Relaxed structures: Fm-3m Co2MnSi(111) on Fm-3m CoSi2(111)

1 cell of Co2MnSi(111) on 1 of CoSi2(111), with [01-1] along [10-1]; the film is strained by −4.8% and −4.8% in the plane and +5.2% along its normal. The learned potential PET-MAD placed the film on the substrate, for up to three pairs of terminations. DFT then relaxed up to 6 Å on each side of the interface, with the rest of the substrate held and the rest of the film rigid, and the same atoms of each slab alone.

The interface (12 Co, 4 Mn and 12 Si atoms), relaxed in r2SCAN+rVV10:
28
Lattice="3.7533 0 0 -1.8766 3.2504 0 0 0 38.4" pbc="T T F"
Si -0.005 2.168 7.148
Co 1.873 3.248 7.765
Si 1.873 1.083 8.542
Si 3.75 0.001 10.066
Co 1.87 1.084 10.838
Si -0.003 2.168 11.605
Si 1.875 1.083 13.133
Co -0.002 2.167 13.909
Si 1.876 3.25 14.678
Si 0.005 2.163 16.123
Co -1.87 3.246 17.036
Si 1.884 1.078 17.705
Mn 0.007 2.163 18.702
Co -1.868 3.245 19.638
Si 1.885 1.078 20.496
Co 0.008 2.162 21.246
Mn -1.868 3.245 22.127
Co 1.887 1.077 22.973
Si 0.011 2.16 23.794
Co -1.865 3.243 24.594
Mn 1.888 1.076 25.441
Co 0.011 2.16 26.287
Si -1.865 3.243 27.134
Co 1.888 1.076 27.98
Mn 0.011 2.16 28.827
Co -1.865 3.243 29.673
Si 1.888 1.076 30.52
Co 0.011 2.16 31.366

The strained slab of Fm-3m Co2MnSi(111) alone (8 Co, 4 Mn and 4 Si atoms), relaxed in r2SCAN+rVV10:
16
Lattice="3.7533 0 0 -1.8766 3.2504 0 0 0 25.92" pbc="T T F"
Mn 0.004 2.167 6.605
Co 0.003 0.001 7.722
Si 1.881 1.084 8.348
Co 0.007 2.166 9.248
Mn -1.871 3.25 10.086
Co 1.882 1.083 10.924
Si 0.006 2.167 11.728
Co -1.871 3.25 12.537
Mn 1.883 1.083 13.383
Co 0.006 2.166 14.23
Si -1.871 3.25 15.076
Co 1.883 1.083 15.923
Mn 0.006 2.166 16.769
Co -1.871 3.25 17.616
Si 1.883 1.083 18.462
Co 0.006 2.166 19.309

The strained slab of Fm-3m Co2MnSi(111) alone (8 Co, 4 Mn and 4 Si atoms), relaxed in r2SCAN+rVV10:
16
Lattice="3.7533 0 0 -1.8766 3.2504 0 0 0 25.92" pbc="T T F"
Co 0.006 2.159 6.734
Mn -1.87 3.242 7.61
Co 1.883 1.075 8.449
Si 0.006 2.158 9.214
Co -1.87 3.242 10.073
Mn 1.883 1.075 10.905
Co 0.006 2.159 11.754
Si -1.871 3.242 12.537
Co 1.883 1.075 13.383
Mn 0.006 2.159 14.23
Co -1.871 3.242 15.076
Si 1.883 1.075 15.923
Co 0.006 2.159 16.769
Mn -1.871 3.242 17.616
Co 1.883 1.075 18.462
Si 0.006 2.159 19.309
